Relaxed surfaces of SrCaTeSe (R3m)

Miller indices refer to the conventional cell with roughly a = 4.5 Å, c = 21.8 Å. A slab's termination, or an adsorbate's site, needn't be the most stable one. Unless it was free, the lattice is the bulk crystal's, which may come from another functional.

A (10-14) slab (5 Ca, 5 Se, 5 Sr and 5 Te atoms), relaxed in r2SCAN+rVV10 with the first 4 atoms held:
20
Lattice="4.4423 0 0 0 8.9113 0 0 0 28.1154" pbc="T T F"
Te 2.221 2.404 13.998
Ca 0 4.642 13.992
Se 2.221 6.708 14.105
Sr 0 8.91 14.124
Te 2.221 6.894 7.562
Sr 0 4.475 7.846
Ca 0 0.243 7.852
Se 2.221 2.294 7.852
Ca 2.221 2.443 10.835
Te 0 0.189 10.9
Se 0 4.503 10.946
Sr 2.221 6.694 10.926
Se 0 0.006 17.23
Te 0 4.634 17.152
Ca 2.221 6.861 17.2
Sr 2.221 2.223 17.258
Ca 0 0.163 20.157
Se 2.221 2.204 20.345
Sr 0 4.426 20.372
Te 2.221 6.859 20.461

A (11-20) slab (7 Ca, 7 Se, 7 Sr and 7 Te atoms), relaxed in r2SCAN+rVV10:
28
Lattice="7.6942 0 0 2.5647 7.287 0 0 0 28.7268" pbc="T T F"
Te 2.624 2.064 7.491
Se 7.645 5.481 7.814
Sr 10.187 7.264 7.77
Ca 5.195 3.878 8
Sr 3.815 0.056 9.825
Ca 9.001 3.842 9.788
Te 6.458 1.983 9.949
Se 3.825 5.532 9.905
Te 2.559 2.053 12.131
Se 7.677 5.498 12.139
Ca 5.145 3.881 12.174
Sr 2.558 7.253 12.182
Sr 3.846 0.004 14.363
Te 6.411 2.03 14.363
Ca 8.955 3.878 14.363
Se 3.854 5.482 14.363
Sr 2.558 7.253 16.545
Te 2.559 2.053 16.596
Ca 5.145 3.881 16.553
Se 7.677 5.498 16.587
Te 6.458 1.983 18.778
Se 3.825 5.532 18.822
Sr 3.815 0.056 18.902
Ca 9.001 3.842 18.938
Ca 5.195 3.878 20.727
Se 7.645 5.481 20.912
Sr 10.187 7.264 20.957
Te 2.624 2.064 21.236

A (10-17) slab (12 Ca, 12 Se, 12 Sr and 12 Te atoms), relaxed in r2SCAN+rVV10 with the first 20 atoms held:
48
Lattice="8.8845 0 0 -2.2211 11.562 0 0 0 29.9479" pbc="T T F"
Ca 0 7.032 11.934
Ca 4.442 7.032 11.934
Te 2.221 4.881 12.549
Te 6.663 4.881 12.549
Sr 0 2.6 13.324
Sr 4.442 2.6 13.324
Se 2.221 0.477 13.906
Se 6.663 0.477 13.906
Ca 2.221 10.019 14.359
Ca 6.663 10.019 14.359
Te 0 7.868 14.974
Te 4.442 7.868 14.974
Sr 2.221 5.587 15.749
Sr 6.663 5.587 15.749
Se 0 3.463 16.331
Se 4.442 3.463 16.331
Ca 2.221 1.444 16.783
Ca 6.663 1.444 16.783
Te 2.221 10.855 17.399
Te 6.663 10.855 17.399
Te 0.001 10.09 7.558
Sr 2.059 7.967 8.556
Sr 6.829 7.967 8.555
Se 4.441 6.094 9.04
Se 0.005 5.9 9.157
Ca 2.238 4.003 9.637
Ca 6.643 4.033 9.639
Te 4.471 1.884 10.045
Te -0.032 1.884 10.058
Sr -0.005 11.169 10.627
Sr 4.445 11.263 10.97
Se 2.26 9.061 11.438
Se 6.624 9.056 11.436
Sr 4.44 8.573 18.109
Sr 0.002 8.569 18.174
Se 2.174 6.421 18.764
Se 6.709 6.428 18.764
Ca -0.009 4.309 19.077
Ca 4.453 4.443 19.468
Te 2.196 2.314 19.911
Te 6.693 2.297 19.908
Sr 0.031 0.031 20.538
Sr 4.417 0.066 20.54
Se 4.436 9.582 21.037
Se 0.001 9.294 21.207
Ca 2.443 7.563 21.439
Ca 6.437 7.566 21.44
Te 4.442 5.555 22.383

A (21-34) slab (8 Ca, 8 Se, 8 Sr and 8 Te atoms), relaxed in r2SCAN+rVV10 with the first 16 atoms held:
32
Lattice="7.7251 0 0 2.5545 11.4722 0 0 0 25.2952" pbc="T T F"
Ca 5.355 5.688 10.51
Te 4.051 8.559 10.513
Sr 7.724 0 10.569
Se 6.461 2.862 10.561
Te 2.774 1.103 11.919
Ca 6.632 9.704 11.916
Sr 1.276 4.016 11.974
Se 7.738 6.878 11.966
Ca 5.355 2.248 13.321
Te 4.051 5.118 13.324
Sr 2.553 8.032 13.38
Se 9.015 10.894 13.372
Ca 6.632 6.264 14.726
Te 5.328 9.134 14.729
Sr 1.276 0.576 14.785
Se 7.738 3.437 14.777
Te 1.506 0.483 7.575
Sr 7.824 3.525 7.88
Se 6.56 6.381 7.874
Ca 5.564 9.176 7.972
Te 2.825 4.544 9.031
Ca 3.929 1.569 9.197
Sr 8.984 7.449 9.225
Se 7.771 10.33 9.271
Ca 7.983 10.31 15.988
Se 9.029 7.478 16.094
Te 3.933 1.622 16.193
Sr 2.66 4.656 16.17
Ca 6.453 2.701 17.264
Sr 3.703 8.599 17.461
Se 10.162 11.44 17.456
Te 5.347 5.673 17.675
